Relaxed surfaces of PbMg13In2Ag4Te20 (P1)

Miller indices refer to the conventional cell with roughly a = 12.1 Å, b = 12.1 Å, c = 12.1 Å, alpha = 106.6°, beta = 73.4°, gamma = 64.6°. A slab's termination, or an adsorbate's site, needn't be the most stable one. Unless it was free, the lattice is the bulk crystal's, which may come from another functional.

A (100) slab (8 Ag, 4 In, 26 Mg, 2 Pb and 40 Te atoms), relaxed in r2SCAN+rVV10 with the first 43 atoms held:
80
Lattice="11.9707 0 0 3.4472 11.5458 0 0 0 33.2623" pbc="T T F"
Te 3.21 8.869 11.824
Mg 9.233 5.272 12.185
Te 10.912 7.499 12.166
Mg 4.916 3.843 12.419
Te 6.597 6.051 12.614
Mg 12.413 2.583 12.802
Te 2.333 4.618 13.114
Mg 8.425 1.13 13.416
Mg 7.584 11.226 13.78
Te 10.026 3.292 13.857
Te 5.807 1.842 14.125
Te 1.483 0.481 14.543
Ag 3.341 9.688 14.516
In 11.104 8.338 14.835
Te 12.706 10.595 15.113
Mg 6.722 6.726 15.319
Te 8.353 9.035 15.353
Mg 2.122 5.551 15.715
Te 4.124 7.497 16.112
Ag 5.725 9.832 16.251
Te 11.527 6.171 16.475
Mg 5.739 2.688 16.787
Te 7.629 4.722 17.036
Pb 1.218 1.513 17.299
Te 3.164 3.641 17.514
Mg 12.472 11.542 17.739
Te 10.506 2.426 17.781
Ag 8.116 9.991 17.964
Te 6.423 0.6 18.427
Mg 3.891 8.573 18.681
Mg 11.587 7.255 19.026
Te 5.629 10.832 18.984
Te 13.319 9.424 19.345
In 7.339 5.755 19.61
Te 8.99 8.023 19.781
Ag 2.954 4.481 20.168
Te 4.772 6.579 20.386
Mg 10.726 3.036 20.539
Te 12.344 5.252 20.769
Mg 6.464 1.568 21.007
Te 8.168 3.748 21.401
Te 3.9 2.379 21.743
Mg 2.221 0.151 21.762
Pb 8.244 6.395 7.123
Te 14.244 10.263 7.309
Te 9.758 8.877 7.53
Mg 12.393 8.385 7.842
Te 5.723 7.597 8.191
Mg 4.118 5.538 8.72
Te 13.406 5.933 8.744
Ag 11.714 3.899 9.331
Te 9.121 4.627 9.431
Mg 7.643 2.402 9.7
Te 4.922 3.026 9.662
In 14.3 10.797 9.945
Mg 3.222 0.892 10.033
Ag 10.086 9.304 10.199
Te 0.604 1.509 10.252
Te 8.277 0.041 10.849
Mg 5.789 8.162 10.908
Te 7.589 10.244 11.223
Mg 13.463 6.701 11.438
Te 11.53 0.839 22.121
Mg 13.423 10.031 22.058
Mg 9.027 8.771 22.542
Te 10.815 10.94 22.528
Mg 4.209 6.663 23.146
Ag 7.579 5.416 23.543
Mg 12.293 6.08 23.465
Te 6.729 10.062 23.781
Te 14.1 8.174 23.927
In 3.613 3.074 24.411
Te 9.791 6.918 24.481
Mg 11.199 2.037 24.574
Mg 7.059 0.803 24.826
Te 5.368 5.126 25.107
Te 13.063 3.93 25.241
Ag 9.38 4.377 25.35
Te 4.308 0.439 25.546
Te 9.074 1.902 26.271

A (101) slab (8 Ag, 4 In, 26 Mg, 2 Pb and 40 Te atoms), relaxed in r2SCAN+rVV10 with the first 42 atoms held:
80
Lattice="11.9384 0 0 3.5203 11.5238 0 0 0 33.0297" pbc="T T F"
Te 2.639 2.821 11.644
In 12.962 9.63 11.859
Te 3.666 10.586 12.031
Ag 10.147 6.014 12.363
Te 12.812 6.91 12.548
Mg 7.828 2.151 12.845
Te 10.323 3.276 13.003
Mg 8.847 10.099 13.466
Te 11.461 11.037 13.741
Mg 6.041 6.19 13.917
Te 8.561 7.385 14.205
Mg 3.487 2.566 14.285
Te 6.084 3.511 14.552
Mg 4.342 10.327 14.727
Te 6.915 11.403 15
Mg 13.615 6.658 15.231
Te 4.248 7.652 15.371
Mg 11.111 2.863 15.614
Te 1.721 3.953 15.929
Te 10.717 0.104 16.198
Te 12.008 8.252 16.832
In 9.587 6.947 16.864
Mg 6.908 3.189 17.213
Te 9.507 4.23 17.459
Mg 8 11.064 17.539
Te 6.998 0.517 17.741
Ag 5.168 7.371 17.957
Te 7.726 8.413 18.364
Mg 2.61 3.773 18.538
Te 5.198 4.716 18.796
Pb 15.357 11.399 18.836
Te 2.605 0.991 19.228
Mg 12.73 7.885 19.456
Te 3.486 8.664 19.773
Ag 10.5 4.057 20.096
Mg 7.448 0.376 20.405
Te 13.045 5.241 20.383
Te 10.179 1.336 20.797
Ag 0.882 2.491 21.033
Mg 8.548 8.208 21.021
Te 11.131 9.245 21.266
In 5.995 4.531 21.48
Te 3.874 1.619 7.22
Te 4.841 9.308 7.392
In 1.554 0.469 7.817
Te 2.262 5.664 8.235
Mg 2.559 8.345 8.494
Te 11.334 2.061 8.675
Pb 6.406 5.15 8.824
Mg 11.761 4.789 8.983
Te 12.285 9.88 9.08
Ag 8.849 1.083 9.219
Te 9.366 6.125 9.328
Mg 9.808 8.824 9.484
Mg 4.38 1.482 9.896
Te 6.892 2.589 10.238
Ag 5.291 9.251 10.159
Te 7.932 10.294 10.773
Mg 2.689 5.497 10.975
Te 5.243 6.575 11.184
Ag 7.913 7.456 11.427
Mg 11.99 1.773 11.452
Te 8.615 5.472 21.57
Ag 3.114 0.998 21.993
Te 5.766 1.81 22.104
Te 6.73 9.747 22.379
Mg 4.176 8.744 22.558
Mg 12.76 4.751 23.183
Te 4.599 6.002 23.457
Mg 10.993 0.917 23.667
Te 1.519 2.215 23.849
Mg 11.832 8.895 24.053
Mg 9.026 5.055 24.3
Te 14.439 9.796 24.391
Mg 6.925 1.016 24.508
Mg 7.851 8.89 24.679
Te 11.42 6.291 24.907
Te 9.14 2.422 25.067
Te 6.633 6.399 25.331
Te 9.969 10.189 25.737

A (01-1) slab (8 Ag, 4 In, 26 Mg, 2 Pb and 40 Te atoms), relaxed in r2SCAN+rVV10 with the first 43 atoms held:
80
Lattice="11.9384 0 0 3.4465 11.5691 0 0 0 33.2763" pbc="T T F"
Te 8.645 9.176 11.713
Mg 11.111 1.283 11.939
Te 12.954 10.558 12.051
Mg 3.487 2.553 12.43
Te 1.721 0.416 12.67
Mg 7.828 3.981 12.885
Te 6.084 1.805 13.068
Mg 11.995 5.387 13.381
Te 10.323 3.224 13.732
Mg 4.238 6.867 13.982
Te 2.639 4.607 14.108
Ag 8.615 8.399 14.387
Te 6.933 6.172 14.454
In 13.033 9.544 14.641
Te 11.173 7.482 15.027
Mg 5.123 11.063 15.307
Mg 6.041 0.847 15.649
Te 3.516 8.847 15.745
Te 7.694 10.394 16.057
Ag 10.147 2.237 16.364
Te 12.008 11.512 16.482
Mg 2.476 3.85 16.794
Te 0.874 1.585 17.007
Pb 6.865 5.432 17.249
Te 5.207 2.989 17.375
Mg 11.446 6.697 17.69
Te 9.572 4.486 17.959
Ag 7.849 2.153 18.204
Te 2.027 5.986 18.39
Mg 7.788 9.444 18.639
Te 5.746 7.498 18.904
Mg 12.294 10.62 19.15
Te 10.362 8.62 19.382
In 1.024 0.648 19.652
Te 2.969 9.87 19.777
Ag 5.529 2.062 20.027
Te 7.112 11.543 20.351
Mg 9.576 3.515 20.656
Te 8.073 1.166 20.852
Mg 1.936 4.941 20.906
Te 12.165 2.777 21.297
Mg 6.139 6.453 21.522
Te 4.536 4.159 21.635
Pb 11.978 0.205 6.99
Te 9.423 7.83 7.299
Te 13.834 9.279 7.545
Mg 11.145 9.819 7.897
Te 5.904 10.482 8.321
Te 7.005 0.769 8.739
Mg 4.315 0.84 8.8
Te 10.863 2.004 9.231
Te 3.473 3.385 9.696
Mg 12.708 3.938 9.675
Ag 15.126 10.782 9.724
In 9.309 7.083 9.905
Te 7.856 4.697 10.179
Mg 5.278 5.46 10.196
Ag 13.693 8.442 10.234
Te 11.968 6.331 10.745
Mg 6.023 9.823 11.054
Te 4.269 7.692 11.319
Mg 10.361 11.36 11.315
Mg 10.385 7.864 22.103
Te 8.693 5.604 22.212
Mg 14.662 9.206 22.475
Te 12.98 6.952 22.677
Te 5.343 8.588 23.078
Mg 7.135 10.728 23.05
Te 10.283 0.005 23.577
Mg 7.523 0.309 23.67
Ag 11.975 2.186 24.012
Te 9.479 9.648 23.962
In 4.334 3.271 24.333
Mg 8.777 4.117 24.528
Te 2.542 1.145 24.59
Ag 4.531 6.909 24.903
Mg 13.029 5.399 24.977
Te 6.809 2.406 25.31
Te 11.031 3.899 25.951
Te 3.442 5.027 26.331

A (01-1) slab (8 Ag, 4 In, 26 Mg, 2 Pb and 40 Te atoms), relaxed in r2SCAN+rVV10 with the first 43 atoms held:
80
Lattice="11.9384 0 0 3.4465 11.5691 0 0 0 33.2763" pbc="T T F"
Te 8.645 9.176 11.713
Mg 11.111 1.283 11.939
Te 12.954 10.558 12.051
Mg 3.487 2.553 12.43
Te 1.721 0.416 12.67
Mg 7.828 3.981 12.885
Te 6.084 1.805 13.068
Mg 11.995 5.387 13.381
Te 10.323 3.224 13.732
Mg 4.238 6.867 13.982
Te 2.639 4.607 14.108
Ag 8.615 8.399 14.387
Te 6.933 6.172 14.454
In 13.033 9.544 14.641
Te 11.173 7.482 15.027
Mg 5.123 11.063 15.307
Mg 6.041 0.847 15.649
Te 3.516 8.847 15.745
Te 7.694 10.394 16.057
Ag 10.147 2.237 16.364
Te 12.008 11.512 16.482
Mg 2.476 3.85 16.794
Te 0.874 1.585 17.007
Pb 6.865 5.432 17.249
Te 5.207 2.989 17.375
Mg 11.446 6.697 17.69
Te 9.572 4.486 17.959
Ag 7.849 2.153 18.204
Te 2.027 5.986 18.39
Mg 7.788 9.444 18.639
Te 5.746 7.498 18.904
Mg 12.294 10.62 19.15
Te 10.362 8.62 19.382
In 1.024 0.648 19.652
Te 2.969 9.87 19.777
Ag 5.529 2.062 20.027
Te 7.112 11.543 20.351
Mg 9.576 3.515 20.656
Te 8.073 1.166 20.852
Mg 1.936 4.941 20.906
Te 12.165 2.777 21.297
Mg 6.139 6.453 21.522
Te 4.536 4.159 21.635
Pb 11.98 0.199 6.988
Te 9.408 7.852 7.309
Te 13.836 9.272 7.542
Mg 11.155 9.826 7.904
Te 5.906 10.482 8.321
Te 7.006 0.773 8.739
Mg 4.316 0.84 8.8
Te 10.861 2 9.228
Te 3.473 3.386 9.695
Mg 12.707 3.932 9.678
Ag 15.112 10.784 9.727
In 9.304 7.079 9.913
Te 7.854 4.693 10.175
Mg 5.277 5.462 10.2
Ag 13.686 8.441 10.232
Te 11.963 6.328 10.739
Mg 6.021 9.822 11.056
Te 4.263 7.694 11.317
Mg 10.364 11.363 11.316
Mg 10.413 7.866 22.104
Te 8.708 5.613 22.215
Mg 2.776 9.23 22.496
Te 13.017 6.964 22.678
Te 5.405 8.606 23.069
Mg 7.199 10.751 23.06
Mg 7.63 0.334 23.629
Te 13.81 11.458 23.852
Ag 12.014 2.097 23.989
Te 9.558 9.68 23.956
In 4.414 3.277 24.339
Mg 8.857 4.105 24.513
Te 2.624 1.159 24.628
Ag 4.578 6.93 24.891
Mg 13.119 5.387 24.955
Te 6.891 2.403 25.305
Te 11.126 3.853 25.928
Te 3.519 5.04 26.332

A (001) slab (8 Ag, 4 In, 26 Mg, 2 Pb and 40 Te atoms), relaxed in r2SCAN+rVV10 with the first 53 atoms held:
80
Lattice="12.0495 0 0 5.137 10.924 0 0 0 36.0982" pbc="T T F"
Te 13.696 6.803 11.88
Pb 17.037 10.749 11.858
Mg 8.61 5.488 12.034
Te 5.335 1.382 12.228
Te 6.013 5.787 12.986
Mg 9.508 9.798 12.998
Te 9.304 0.241 13.063
Ag 2.64 1.676 13.055
Mg 12.822 4.508 13.078
Ag 13.697 8.625 13.953
Te 6.846 10.023 14.037
Te 10.273 4.677 14.105
Mg 5.331 3.381 14.223
Te 2.652 3.785 15.03
Mg 9.481 2.196 15.116
Te 11.166 8.983 15.058
Mg 6.006 7.485 15.19
Ag 1.803 1.255 15.847
Te 15.44 7.97 16.032
Mg 10.205 6.603 16.142
Te 6.992 2.569 16.313
In 6.085 0.036 17.049
Te 11.286 1.361 17.003
Te 7.676 6.658 17.156
In 14.582 5.603 17.266
Te 3.439 0.335 17.949
Mg 15.484 9.909 18.035
Te 11.96 5.787 18.18
Mg 7.672 8.781 18.832
Mg 11.121 3.246 19.009
Te 4.488 4.658 18.954
Te 12.907 10.048 19.11
Te 8.368 3.557 19.664
Mg 3.432 2.3 19.96
Te 5.181 9.098 20.06
Ag 12.085 7.635 20.31
Mg 4.347 6.592 20.9
Mg 7.721 1.156 21.022
Te 12.908 2.52 21.024
Te 9.389 8.022 21.071
Te 5.135 1.396 21.937
Pb 8.476 5.342 21.915
Mg 0.048 0.081 22.09
Te 13.96 6.899 22.284
Te 9.501 0.38 23.042
Mg 12.996 4.391 23.055
Te 5.88 5.758 23.119
Ag 11.265 7.193 23.111
Mg 9.397 10.025 23.134
Ag 5.135 3.218 24.009
Te 10.334 4.616 24.094
Te 6.848 10.195 24.161
Mg 13.956 8.898 24.279
Te 3.089 0.518 7.775
In 5.534 1.247 8.744
Te 6.077 4.001 8.772
Te 12.918 10.568 8.843
Te 4.963 8.659 9.304
Mg 7.599 9.236 9.292
Te 8.654 3.784 9.788
Ag 3.194 1.615 10.331
Mg 12.139 8.522 10.487
Te 9.474 7.974 10.889
Mg 7.995 1.391 11.019
Te 12.781 2.64 11.03
Mg 4.302 6.709 11.049
Te 11.327 9.386 24.999
Te 2.552 3.576 25.19
Mg 9.022 1.821 25.302
Mg 6.145 7.729 25.271
Mg 7.02 4.661 25.636
Mg 0.875 1.442 25.759
Ag 10.567 6.967 25.928
Te 6.517 2.164 26.24
Te 15.632 8.103 26.384
In 14.023 5.887 26.627
Te 7.97 6.648 27.135
Mg 10.211 4.498 27.183
Te 10.797 1.787 27.381
Te 11.996 6.253 28.334

A (010) slab (8 Ag, 4 In, 26 Mg, 2 Pb and 40 Te atoms), relaxed in r2SCAN+rVV10 with the first 44 atoms held:
80
Lattice="11.9707 0 0 -3.5652 11.533 0 0 0 33.3085" pbc="T T F"
Te -1.729 9.444 11.643
Mg 7.676 10.421 11.734
Te 0.809 5.667 11.947
Mg -1.789 6.722 12.165
Te 3.338 1.689 12.575
Mg 0.95 2.961 12.576
Te 2.169 9.786 13.159
Te 5.027 5.969 13.483
In 2.459 7.073 13.735
Te 7.557 2.274 13.929
Mg 4.938 3.259 14.125
Te 6.635 9.991 14.323
Mg 4.06 11.125 14.71
Te 9.425 6.391 14.799
Ag 6.845 7.319 15.104
Te -0.09 2.685 15.292
Mg 9.227 3.766 15.532
Te -0.707 10.446 15.48
Pb -3.39 11.355 15.97
Te 1.631 6.703 16.4
Mg -0.927 7.815 16.511
Te 4.105 3.01 16.798
Ag 1.499 4.011 17.219
Te 3.375 10.927 17.357
Mg 4.339 0.302 17.475
Te 5.899 7.182 17.727
Mg 3.335 8.246 17.99
Ag 11.086 2.49 18.067
Te 8.457 3.68 18.228
In 5.707 4.498 18.518
Te 7.617 11.197 18.758
Ag 8.695 0.979 18.888
Te -1.757 7.617 19.18
Mg 7.578 8.407 19.588
Te 0.716 3.907 19.928
Te 3.492 0.148 20.129
Mg 10.089 4.995 20.126
Mg 0.949 1.173 20.466
Te 2.507 8 20.648
Mg -0.076 9.009 20.904
Te 5.284 4.344 21.231
Mg 2.718 5.32 21.322
Te 7.821 0.566 21.535
Mg 5.224 1.622 21.753
Te -0.246 4.158 7.042
Te 9.393 8.186 7.061
Te 2.62 0.724 8.012
Ag 1.512 5.802 8.188
Mg 9.876 5.751 8.233
Te 1.651 8.664 8.47
Mg 0.341 2.074 8.684
Ag 7.346 8.568 8.672
In -1.028 9.583 8.938
Te 4.149 4.891 8.958
Te 6.714 1.255 9.409
Mg 4.126 2.152 9.936
Ag 2.787 6.924 10.37
Mg 2.948 10.24 10.428
Te 5.532 9.014 10.536
Te 8.45 5.234 10.56
Mg 5.814 6.22 10.766
Te 11.009 1.591 11.069
Mg 8.327 2.49 11.228
Te 6.762 8.036 22.169
Mg 4.343 9.376 22.357
Te 9.11 4.731 22.702
Te 0.007 0.905 23.09
Mg 8.525 9.729 23.211
In 9.374 2.001 23.381
Te -0.865 8.792 23.645
Mg -0.68 6.004 23.654
Ag 1.986 2.528 23.957
Te 1.864 5.219 24.006
Te 4.419 1.453 24.452
Mg 1.306 10.315 24.536
Te 3.773 9.441 25.108
Mg 6.425 3.205 25.242
Te 6.176 5.904 25.314
Te 8.616 1.786 25.994
Pb 3.521 6.628 26.162

A (010) slab (8 Ag, 4 In, 26 Mg, 2 Pb and 40 Te atoms), relaxed in r2SCAN+rVV10 with the first 44 atoms held:
80
Lattice="11.9707 0 0 -3.5652 11.533 0 0 0 33.3085" pbc="T T F"
Te -1.729 9.444 11.643
Mg 7.676 10.421 11.734
Te 0.809 5.667 11.947
Mg -1.789 6.722 12.165
Te 3.338 1.689 12.575
Mg 0.95 2.961 12.576
Te 2.169 9.786 13.159
Te 5.027 5.969 13.483
In 2.459 7.073 13.735
Te 7.557 2.274 13.929
Mg 4.938 3.259 14.125
Te 6.635 9.991 14.323
Mg 4.06 11.125 14.71
Te 9.425 6.391 14.799
Ag 6.845 7.319 15.104
Te -0.09 2.685 15.292
Mg 9.227 3.766 15.532
Te -0.707 10.446 15.48
Pb -3.39 11.355 15.97
Te 1.631 6.703 16.4
Mg -0.927 7.815 16.511
Te 4.105 3.01 16.798
Ag 1.499 4.011 17.219
Te 3.375 10.927 17.357
Mg 4.339 0.302 17.475
Te 5.899 7.182 17.727
Mg 3.335 8.246 17.99
Ag 11.086 2.49 18.067
Te 8.457 3.68 18.228
In 5.707 4.498 18.518
Te 7.617 11.197 18.758
Ag 8.695 0.979 18.888
Te -1.757 7.617 19.18
Mg 7.578 8.407 19.588
Te 0.716 3.907 19.928
Te 3.492 0.148 20.129
Mg 10.089 4.995 20.126
Mg 0.949 1.173 20.466
Te 2.507 8 20.648
Mg -0.076 9.009 20.904
Te 5.284 4.344 21.231
Mg 2.718 5.32 21.322
Te 7.821 0.566 21.535
Mg 5.224 1.622 21.753
Te -0.309 4.186 7.031
Te 9.357 8.24 7.061
Te 2.6 0.766 8.017
Ag 1.441 5.81 8.228
Mg 9.845 5.8 8.217
Te 1.605 8.685 8.464
Mg 0.325 2.125 8.672
Ag 7.329 8.615 8.692
In -1.049 9.635 8.929
Te 4.083 4.872 9.049
Te 6.734 1.251 9.423
Mg 4.148 2.134 9.935
Ag 2.759 6.98 10.358
Mg 2.934 10.243 10.41
Te 8.447 5.245 10.557
Te 5.513 9.005 10.563
Mg 5.814 6.221 10.772
Te 11.014 1.592 11.065
Mg 8.339 2.502 11.232
Te 6.76 8.031 22.164
Mg 4.346 9.374 22.352
Te 9.105 4.729 22.698
Te 0.009 0.903 23.088
Mg 8.517 9.726 23.207
In 9.374 2 23.386
Te -0.872 8.788 23.641
Mg -0.686 6.001 23.654
Ag 2.002 2.507 23.96
Te 1.856 5.199 23.999
Te 4.441 1.449 24.458
Mg 1.3 10.306 24.534
Te 3.76 9.412 25.096
Mg 6.45 3.186 25.29
Te 6.18 5.881 25.35
Te 8.666 1.789 26.01
Pb 3.511 6.608 26.151
